Relaxed structures: amorphous Y71Hf29 oxynitride with 42% N

A learned potential made each cell by melting and quenching, and DFT then relaxed it at 0 K.

A cell of the glass, with its volume free (Hf12N24O33Y30), relaxed in r2SCAN+rVV10:
99
Lattice="11.4042 0 0 0 11.4042 0 0 0 11.4042" pbc="T T T"
Hf 8.388 0.114 0.227
O 0.72 5.501 0.202
O 6.553 6.568 0.215
O 9.372 1.967 0.599
Y 10.952 3.614 0.706
N 9.539 7.689 0.655
Y 2.202 7.351 0.822
Hf 3.68 10.361 0.792
O 7.178 3.874 1.153
N 7.48 9.886 1.183
N 4.389 0.931 1.317
Y 5.121 4.891 1.277
N 1.846 9.731 1.255
Y 8.336 5.774 1.49
N 10.347 10.768 1.494
Y 5.912 8.141 1.674
O 0.626 2.206 2.008
Hf 9.154 9.035 2.145
O 4.176 6.867 2.239
Hf 10.248 1.137 2.454
O 4.686 9.708 2.616
Y 2.828 1.941 2.667
O 3.728 3.931 2.652
Y 6.084 0.074 2.864
O 1.512 7.096 2.931
N 9.574 4.331 2.991
O 7.923 7.545 2.951
N 8.283 0.972 3.11
Y 7.651 3.122 3.079
O 6.42 5.222 3.151
Y 0.831 10.327 3.174
Y 2.192 5.152 3.619
O 10.403 9.021 3.73
Y 3.604 8.162 3.913
O 2.462 0.275 3.976
O 5.285 1.812 4.022
N 11.059 0.732 4.404
Y 5.008 3.968 4.639
N 1.779 3.027 4.702
Y 7.874 6.033 4.676
Y 0.235 7.623 4.721
O 1.823 9.095 4.717
Y 10.799 3.666 4.77
O 6.623 10.671 4.867
O 7.201 3.91 5.179
N 3.551 5.794 5.201
Y 8.825 0.456 5.311
O 0.516 5.471 5.405
Hf 1.441 1.171 5.457
O 4.495 8.768 5.831
Y 5.048 0.898 6.102
O 9.769 2.49 6.293
N 6.919 7.255 6.255
Hf 6.804 9.386 6.354
N 4.492 3.037 6.632
N 9.109 5.329 6.635
O 7.221 1.539 6.651
Y 2.381 4.14 6.721
Y 4.666 6.815 6.833
N 0.309 8.238 6.906
Y 2.373 9.271 6.862
N 8.63 10.195 6.899
N 2.944 0.051 6.975
Hf 8.037 3.438 6.969
O 1.185 2.091 7.339
Y 11.028 6.222 7.434
O 5.956 10.693 7.671
Hf 7.841 6.422 7.933
Y 10.356 9.495 8.137
O 0.735 4.646 8.365
N 6.929 4.621 8.427
N 3.753 5.294 8.431
O 3.628 8.162 8.37
Y 7.764 0.373 8.505
Y 10.935 2.719 8.537
Hf 4.929 3.713 8.503
Hf 2.307 0.83 8.737
O 8.781 2.428 8.778
O 6.508 7.906 8.913
N 9.496 7.293 9.018
O 0.572 11.053 9.011
Y 4.73 9.761 9.226
N 3.4 2.508 9.402
Y 4.83 6.761 10.03
N 9.086 10.459 10.04
Y 2.188 4.366 10.077
N 3.499 11.272 10.235
O 0.573 2.763 10.381
N 6.779 1.001 10.512
Y 7.672 3.35 10.525
Y 7.972 8.5 10.495
O 0.66 8.088 10.56
O 5.418 3.579 10.682
Hf 10.619 6.684 10.728
Hf 4.765 1.544 10.825
O 9.423 4.917 11.05
Y 0.274 10.178 11.087
O 3.455 5.708 11.328
N 4.544 8.709 11.261

A cell of the glass, with its volume free (Hf12N24O33Y30), relaxed in r2SCAN+rVV10:
99
Lattice="11.3235 0 0 0 11.3235 0 0 0 11.3235" pbc="T T T"
N 3.49 9.747 0.002
N 3.055 6.573 0.072
Y 8.013 0.388 0.229
Y 10.003 8.961 0.502
O 5.574 3.134 0.562
N 0.497 1.14 0.76
O 8.546 5.373 0.761
O 8.49 2.478 0.906
N 3.515 1.098 0.967
Y 4.388 4.95 1.019
Hf 10.498 5.593 1.133
Y 1.966 8.369 1.084
Hf 4.931 10.97 1.073
O 0.052 7.342 1.248
Y 4.932 7.924 1.666
Y 1.984 2.589 1.78
O 11.242 3.803 1.833
O 8.26 7.99 1.765
O 9.368 10.598 1.792
N 6.717 0.38 2.176
Y 6.719 2.626 2.303
O 1.474 9.891 2.58
O 2.956 4.33 2.68
N 5.687 6.018 2.714
N 4.887 9.735 2.847
Y 11.199 11.261 2.794
O 2.985 7.49 2.878
Y 7.949 6.22 3.061
Y 7.83 9.704 3.128
O 10.259 5.816 3.307
O 7.961 3.902 3.573
Y 1.702 5.92 3.633
Y 10.16 3.533 3.747
O 2.031 1.767 3.803
Y 5.396 0.35 4.138
Y 2.884 9.331 4.202
N 10.435 1.422 4.349
N 5.45 2.628 4.275
O 9.829 9.819 4.627
Y 3.361 3.314 4.749
Hf 5.218 6.342 4.737
O 0.687 4.163 4.858
N 7.088 7.356 5.036
O 7.065 10.601 5.032
O 3.28 5.481 5.204
Hf 6.956 3.56 5.373
Hf 0.823 1.378 5.481
N 1.085 7.531 5.452
O 4.173 10.61 5.503
Y 8.866 0.399 5.616
O 4.24 7.883 5.621
N 1.307 10.726 5.552
Y 10.772 5.848 5.806
O 8.84 4.719 5.854
Hf 11.284 9.245 5.921
N 5.956 5.109 6.337
Y 5.886 9.179 6.293
O 2.582 2.093 6.534
N 7.719 2.11 6.505
Hf 7.705 6.426 6.863
Y 2.68 6.883 6.897
N 9.683 7.168 7.241
Y 3.145 11.187 7.283
N 11.128 1.632 7.439
Y 9.356 3.26 7.634
O 11.19 4.605 7.68
O 8.561 10.984 7.674
O 5.349 10.781 7.838
N 11.055 9.815 7.924
O 3.153 8.979 8.069
N 6.813 7.872 8.169
Y 1.609 2.885 8.254
O 2.973 4.955 8.35
Y 6.782 1.042 8.355
Y 5.194 4.887 8.493
Y 8.899 8.905 8.46
Hf 10.159 0.299 8.74
N 8.392 5.069 8.875
O 1.085 6.817 8.853
Hf 10.274 5.959 8.977
N 5.65 2.864 9.064
Y 1.286 8.893 9.16
N 2.633 1.022 9.423
N 8.924 1.862 9.564
Y 5.005 9.464 9.62
Hf 2 5.443 10.183
O 9.557 7.534 10.167
O 9.219 10.333 10.239
Hf 4.404 2.026 10.475
Y 7.422 3.692 10.522
O 5.88 5.457 10.544
N 5.856 0.309 10.572
N 11.297 4.858 10.632
Y 7.418 6.932 10.685
O 2.94 3.68 10.891
O 0.67 9.709 11.052
Hf 2.058 0.057 11.176
Y 10.477 2.675 11.313
O 6.16 8.596 11.269

A cell of the glass, with its volume free (Hf12N24O33Y30), relaxed in r2SCAN+rVV10:
99
Lattice="11.372 0 0 0 11.372 0 0 0 11.372" pbc="T T T"
Y 1.274 10.814 0.118
N 2.133 1.615 0.17
O 3.36 10.204 0.195
O 9.862 9.591 0.37
Y 10.672 2.109 0.618
O 5.001 7.828 0.641
Y 7.211 8.81 0.563
O 4.061 4.912 0.675
O 5.907 10.621 0.811
O 6.056 1.842 0.885
Y 8.601 5.05 0.934
Y 11.112 7.505 0.881
N 1.444 6.085 1.265
N 8.992 1.008 1.771
Y 5.625 3.755 1.905
O 0.341 0.217 2.011
Hf 7.042 0.426 2.048
Y 4.28 9.594 2.145
Y 3.439 6.497 2.239
Hf 9.869 10.533 2.217
Y 1.83 1.992 2.425
N 11.317 3.169 2.394
N 9.692 6.494 2.363
O 0.021 8.964 2.472
N 7.867 9.804 2.582
N 7.777 4.02 2.78
O 3.178 11.31 2.757
Y 0.376 5.193 3.209
O 5.364 5.65 3.19
O 2.733 8.432 3.174
O 3.961 2.967 3.311
Y 9.445 2.67 3.732
Y 7.417 5.924 3.825
N 6.175 0.437 3.891
Y 1.337 10.277 3.855
O 2.567 5.534 4.024
Y 9.974 7.985 4.015
O 10.314 10.267 4.314
Y 4.007 1.116 4.41
Hf 6.853 9.702 4.516
O 1.75 1.128 4.563
N 5.015 8.978 4.899
Y 4.394 4.547 4.998
N 0.029 6.722 5.032
O 7.873 7.95 4.958
N 10.815 3.708 5.297
Y 2.216 7.305 5.359
N 8.699 1.463 5.528
Hf 6.744 1.159 5.745
O 6.577 5.534 5.748
N 1.99 9.564 6.08
Y 1.137 2.305 6.287
Y 9.507 10.622 6.282
N 5.836 2.953 6.423
Hf 3.996 9.955 6.439
N 7.233 10.514 6.381
N 4.639 0.509 6.547
O 3.053 3.543 6.54
Hf 11.084 5.309 6.467
O 4.036 6.287 6.452
Y 5.877 7.514 6.611
O 11.005 0.658 7.03
O 1.441 6.089 7.308
Y 9.508 2.225 7.407
Hf 6.733 4.489 7.45
Hf 4.196 2.103 7.869
O 9.82 5.969 7.886
Y 1.091 10.658 7.927
N 2.269 1.182 8.11
N 11.326 3.474 8.141
Hf 3.16 5.178 8.097
N 4.752 9.11 8.122
N 10.169 9.196 8.146
O 6.823 6.533 8.336
O 8.273 3.763 8.538
Y 6.37 10.785 8.515
O 5.168 4.556 8.634
Y 0.41 7.614 8.706
O 8.322 0.853 8.9
Y 8.591 7.504 9.106
N 5.388 1.316 9.394
N 2.88 3.649 9.409
Hf 10.267 4.521 9.484
Hf 1.405 2.32 9.6
N 2.996 6.424 9.756
N 1.396 9.264 9.754
Y 9.591 10.622 9.785
O 7.619 9.452 9.854
Y 3.519 8.616 10.026
O 11.261 0.698 10.165
Y 7.207 2.447 10.256
O 10.494 6.524 10.259
Y 5.57 5.946 10.505
O 0.429 3.952 10.755
O 9.24 3.427 10.923
Hf 2.286 4.976 11.07
O 7.673 6.826 11.089
Y 4.31 0.84 11.281
O 6.656 4.326 11.347

A cell of the glass, with its volume free (Hf13N25O35Y31), relaxed in r2SCAN+rVV10:
104
Lattice="11.5248 0 0 0 11.5248 0 0 0 11.5248" pbc="T T T"
N 9.841 2.875 0.15
O 9.456 8.581 0.132
N 2.712 11.194 0.066
N 11.358 11.27 0.063
N 3.698 5.264 0.209
Y 10.78 6.813 0.602
N 8.169 11.495 0.697
O 6.248 8.277 0.848
Hf 8.634 4.316 0.938
Hf 5.464 4.388 0.929
Hf 6.504 10.469 1
Hf 1.488 9.835 1.061
Y 4.26 7.302 1.165
Y 11.34 1.64 1.347
Y 3.588 1.294 1.472
Y 2.019 4.749 1.595
O 7.029 3.173 1.689
O 9.023 6.145 1.789
O 2.973 8.843 1.931
Y 9.694 10.073 1.943
N 5.761 0.493 2.101
Hf 7.729 1.357 2.253
O 0.305 6.053 2.401
N 5.822 5.607 2.598
O 7.526 9.696 2.617
O 3.243 3.307 2.692
N 0.33 9.688 2.727
O 2.952 6.365 2.815
O 9.651 0.587 2.884
N 9.34 3.496 2.924
Y 7.396 7.366 2.985
N 3.183 0.529 3.544
O 0.459 1.698 3.525
Y 1.443 7.793 3.548
Y 7.158 4.066 3.869
Y 10.388 5.391 3.913
O 9.26 8.623 4.059
Hf 5.127 0.85 4.193
Hf 10.11 2.125 4.198
N 7.275 1.624 4.287
Y 4.223 5.613 4.348
Y 1.295 11.054 4.346
O 8.345 5.83 4.515
Y 2.386 2.419 4.682
Y 7.491 10.002 4.787
N 6.401 8.063 4.965
O 2.263 9.242 5.083
O 11.019 3.684 5.279
N 0.155 6.916 5.295
O 5.48 10.847 5.381
O 5.94 4.752 5.484
O 2.744 4.343 5.618
Y 4.351 8.895 5.596
Hf 10.275 8.265 5.714
N 4.595 2.097 5.779
O 9.672 1.514 6.079
O 1.749 0.707 6.181
O 11.277 9.956 6.157
Y 7.263 6.479 6.311
N 3.721 6.837 6.304
Y 7.301 1.527 6.549
O 8.207 10.923 6.68
Y 1.589 5.76 6.787
Y 4.549 4.144 7.019
Y 3.775 0.433 7.16
Hf 10.235 3.258 7.186
N 9.122 7.511 7.242
O 8.251 3.581 7.261
Y 1.581 9.242 7.306
Y 10.488 0.02 7.479
N 3.805 9.607 7.779
O 5.979 0.483 8.048
N 11.263 4.809 8.014
O 6.114 5.663 8.063
Y 4.581 7.174 8.428
Hf 10.366 6.507 8.543
Y 7.201 10.169 8.508
N 0.602 7.637 8.715
N 10.689 1.972 8.752
N 2.875 5.441 8.78
O 0.799 10.736 8.836
O 5.204 3.255 8.919
Y 7.256 4.202 9.229
O 9.262 10.682 9.195
N 3.382 1.113 9.293
O 6.482 8.277 9.272
Hf 5.495 1.418 9.845
O 7.427 2.052 9.785
Y 3.909 10.053 10
Y 3.273 3.627 10.149
Hf 1.938 6.718 10.085
Y 11.236 3.788 10.175
Y 10.912 9.531 10.152
Hf 1.526 0.712 10.258
N 9.564 5.816 10.333
O 3.563 7.918 10.444
Y 9.197 1.031 10.481
O 5.827 10.942 10.545
Y 7.641 7.287 10.886
O 0.848 5.467 11.219
N 6.953 5.108 11.293
N 1.451 2.522 11.38
O 0.859 8.3 11.434
O 4.823 2.546 11.513

A cell of the glass, with its volume free (Hf12N24O33Y30), relaxed in r2SCAN+rVV10:
99
Lattice="11.335 0 0 0 11.335 0 0 0 11.335" pbc="T T T"
N 11.058 2.615 0.158
Hf 6.816 5.481 0.422
N 4.375 10.058 0.431
Y 8.886 1.973 0.643
Y 9.857 6.219 0.616
Y 6.585 9.861 0.734
Hf 1.624 5.665 0.908
Y 4.208 7.639 0.879
Y 0.472 8.897 0.881
O 7.154 0.585 1.065
O 4.449 1.742 1.113
O 10.641 10.721 1.094
Y 4.263 3.982 1.282
N 7.217 3.447 1.408
O 1.607 1.192 1.622
Hf 3.403 0.006 1.71
O 5.18 5.903 1.895
O 8.055 6.175 1.94
Hf 0.374 2.849 2.031
N 2.148 4.083 2.118
N 2.109 7.261 2.098
N 10.566 7.637 2.187
O 10.64 4.731 2.297
O 1.841 10.089 2.255
N 6.473 8.694 2.61
Y 6.016 1.665 2.758
N 10.007 1.947 3.012
Y 8.403 4.239 3.128
Y 8.722 8.19 3.244
Y 0.089 11.198 3.211
O 4.871 3.387 3.39
N 4.418 11.122 3.468
Y 0.275 6.223 3.647
Y 2.557 8.698 3.79
Y 5.44 6.432 4.003
O 9.335 10.366 3.962
O 1.461 1.66 4.238
Y 2.878 3.449 4.221
Hf 5.867 9.693 4.226
O 7.387 2.513 4.286
Hf 8.766 1 4.409
N 7.231 5.421 4.807
O 0.962 9.865 4.898
N 4.503 8.375 4.98
O 1.083 4.456 5.181
O 1.675 7.222 5.159
N 9.995 7.319 5.175
O 7.004 11.188 5.186
O 4.073 5.112 5.328
O 7.38 8.398 5.289
Y 2.913 0.312 5.393
Y 5.926 3.571 5.622
Y 0.111 2.579 5.935
N 9.835 1.019 6.045
Hf 8.227 6.627 6.105
Hf 0.209 8.275 6.094
N 4.317 1.915 6.167
Y 8.716 9.923 6.26
Y 2.344 5.583 6.664
O 1.671 1.432 6.923
Hf 4.11 8.559 7.024
N 2.895 10.127 7.21
Y 6.083 0.552 7.302
O 7.095 2.572 7.3
O 8.795 5.2 7.385
O 10.693 9.591 7.387
O 0.537 6.926 7.628
O 8.514 7.927 7.927
O 10.83 3.219 8.023
O 8.06 11.018 8.01
Hf 3.321 2.175 8.051
O 6.039 6.037 8.078
O 3.291 7.06 8.137
Y 0.951 11.015 8.084
Y 9.163 1.634 8.185
N 5.489 9.275 8.278
N 2.953 4.168 8.42
Y 7.338 4.287 8.795
Y 9.99 6.259 8.84
N 4.793 1.077 9.049
Hf 6.706 7.83 9.134
O 10.483 0.309 9.399
Y 9.497 9.67 9.421
O 1.945 1.417 9.493
Hf 4.39 5.542 9.451
Y 1.514 7.481 9.524
Y 3.814 10.437 9.598
Y 0.817 3.547 9.668
O 8.002 2.342 9.972
N 1.575 9.727 10.108
N 8.293 5.717 10.318
O 10.559 7.983 10.351
O 7.701 9.1 10.415
N 5.521 4.152 10.468
N 0.334 5.611 10.556
Y 5.943 1.923 10.742
N 5.652 7.033 10.676
N 3.123 5.981 11.015
Y 0.632 0.546 11.078

A cell of the glass, with its volume free (Hf13N25O35Y31), relaxed in r2SCAN+rVV10:
104
Lattice="11.4303 0 0 0 11.4303 0 0 0 11.4303" pbc="T T T"
O 7.357 0.241 0.426
O 10.379 0.453 0.378
N 1.201 2.837 0.443
O 9.41 3.412 0.353
Y 5.89 9.651 0.521
O 3.257 4.956 0.656
Y 0.492 9.936 0.721
Y 5.459 5.643 0.756
Y 3.495 2.763 1.051
Y 8.86 7.8 1.067
N 10.979 6.481 1.332
Hf 1.743 6.424 1.358
O 5.618 3.205 1.53
N 7.688 5.908 1.817
N 1.916 8.428 1.81
O 7.617 9.393 1.879
O 2.724 0.858 1.979
Y 9.412 4.454 2.224
O 10.341 9.368 2.183
Y 8.998 11.412 2.233
N 4.733 9.864 2.577
Y 1.07 2.231 2.742
N 8.323 2.308 2.831
N 4.898 6.73 2.787
O 10.959 0.751 3.297
Hf 6.392 2.648 3.276
O 3.02 3.54 3.256
Hf 3.4 8.373 3.299
Y 11.402 7.859 3.397
Hf 3.698 11.396 3.443
N 1.863 6.284 3.498
O 11.047 3.662 3.567
Hf 6.774 6.017 3.587
Y 6.657 9.53 3.817
Hf 3.75 5.525 4.054
N 5.16 1.241 4.206
N 5.619 4.273 4.283
O 8.122 11.037 4.353
N 2.62 9.961 4.495
Y 9.695 2.181 4.647
O 8.263 4.936 4.671
N 7.277 7.597 4.804
Y 0.638 11.13 4.859
N 2.098 1.571 5.047
Y 0.847 4.836 5.001
Hf 3.758 2.773 5.112
O 10.768 6.487 5.135
O 10.936 9.241 5.15
N 3.871 7.347 5.376
N 3.084 4.585 5.882
O 5.745 9.809 5.95
O 7.863 2.131 5.976
Y 8.793 6.531 6.129
Y 6.196 0.666 6.245
Y 9.197 10.365 6.186
N 10.579 0.644 6.293
Y 6.872 4.066 6.28
Hf 5.774 7.731 6.317
O 11.102 3.396 6.496
Y 3.365 9.784 6.715
O 5.174 2.63 6.788
Y 0.239 7.89 6.796
O 5.621 5.728 7.092
O 1.143 5.823 7.14
Hf 3.193 6.299 7.133
Y 1.167 1.875 7.225
N 8.739 4.49 7.678
N 7.476 7.905 7.714
O 2.013 11.377 7.708
O 4.737 0.001 7.816
Y 9.227 1.933 7.754
O 7.871 11.344 7.826
Hf 10.774 4.875 7.854
O 10.208 9.369 7.851
N 1.917 8.574 7.957
O 10.273 6.833 8.113
N 4.633 8.134 8.094
Y 6.122 9.864 8.558
O 2.564 2.667 8.829
Y 4.64 3.501 8.763
Y 0.473 10.323 8.85
O 3.646 5.455 8.96
Hf 8.953 8.23 9.107
O 10.99 1.153 9.171
Y 6.066 6.562 9.162
Y 3.388 0.431 9.538
N 11.085 4.286 9.72
O 8.353 2.007 9.775
Y 3.149 8.336 9.941
Y 8.519 4.514 10.019
N 6.262 4.439 10.189
Y 1.927 4.506 10.176
O 7.624 9.448 10.201
O 4.678 10.207 10.256
Y 8.84 11.317 10.284
N 8.766 6.684 10.435
O 1.93 10.356 10.466
O 4.619 1.994 10.599
N 10.614 8.879 10.581
N 1.577 6.705 10.699
Hf 11.004 6.791 10.675
Hf 10.926 2.37 10.929
O 5.243 7.523 11.049
Y 6.72 2.276 11.307
